Relaxed structures from a DFT study of atomic Ti adsorbed on Si-terminated C54-TiSi2(111) precovered with 8.8 Si per nm²

They can include metastable forms and reference structures, such as a clean host or a free molecule. Learned potentials proposed many of the starting structures, and made any amorphous part.

A slab (Si60Ti25), relaxed in rev-vdW-DF2 with the first 30 atoms held:
85
Lattice="11.8869 0 0 -3.2621 11.4608 0 0 0 22.5" pbc="T T F"
Si 0.07 2.651 6
Si 6.014 2.651 6
Si 2.945 6.471 6
Si 8.889 6.471 6
Si -0.123 10.292 6
Si 5.82 10.292 6
Si 3.042 1.896 6.934
Si 8.986 1.896 6.934
Si -0.026 5.716 6.934
Si 5.917 5.716 6.934
Si 2.849 9.536 6.934
Si 8.792 9.536 6.934
Ti 5.072 0.384 7.256
Ti 11.016 0.384 7.256
Ti 2.004 4.204 7.256
Ti 7.947 4.204 7.256
Ti -1.065 8.024 7.256
Ti 4.879 8.024 7.256
Ti -0.968 3.448 8.19
Ti 4.975 3.448 8.19
Ti 1.907 7.269 8.19
Ti 7.85 7.269 8.19
Ti -1.162 11.089 8.19
Ti 4.782 11.089 8.19
Si 1.062 1.936 8.512
Si 7.005 1.936 8.512
Si 3.937 5.757 8.512
Si 9.88 5.757 8.512
Si 0.868 9.577 8.512
Si 6.812 9.577 8.512
Si 4.008 1.176 9.423
Si 9.968 1.186 9.424
Si 0.955 5.014 9.423
Si 6.891 4.996 9.423
Si -2.141 8.816 9.436
Si 3.828 8.82 9.437
Si 2.903 3.433 9.693
Si 8.864 3.442 9.703
Si -0.156 7.261 9.693
Si 5.8 7.251 9.719
Si 2.72 11.081 9.692
Si 8.669 11.065 9.703
Si 5.896 2.639 10.667
Si -0.036 2.672 10.67
Si 2.843 6.478 10.682
Si 8.789 6.471 10.716
Si -0.249 10.293 10.679
Si 5.727 10.304 10.704
Ti 2.005 1.151 10.981
Ti 7.969 1.164 10.984
Ti -1.032 4.984 10.981
Ti 4.882 4.952 10.965
Ti 1.815 8.797 10.971
Ti 7.764 8.775 11.059
Ti 4.914 0.375 11.906
Ti 10.905 0.452 11.888
Ti 1.877 4.215 11.929
Ti 7.798 4.175 11.941
Ti -1.178 8.038 11.917
Ti 4.763 8.035 11.962
Si 3.915 2.721 12.149
Si 9.878 2.768 12.183
Si 6.742 6.498 12.163
Si 0.869 6.567 12.165
Si -2.241 10.391 12.237
Si 3.703 10.376 12.166
Si 6.85 1.852 13.145
Si 0.969 1.925 13.193
Si 3.934 5.79 13.215
Si 9.841 5.764 13.18
Si 0.786 9.572 13.168
Si 6.977 9.941 13.282
Si 2.861 0.438 13.541
Si 5.695 4.16 13.52
Si -0.191 4.267 13.55
Si 2.642 8.09 13.544
Si 8.832 0.53 13.553
Si 8.849 8.062 13.641
Si 4.797 1.943 14.346
Si 7.669 5.587 14.274
Si 1.792 5.795 14.315
Ti 6.495 7.847 14.344
Si 4.64 9.61 14.284
Si 10.774 2.021 14.373
Si -1.229 9.64 14.414
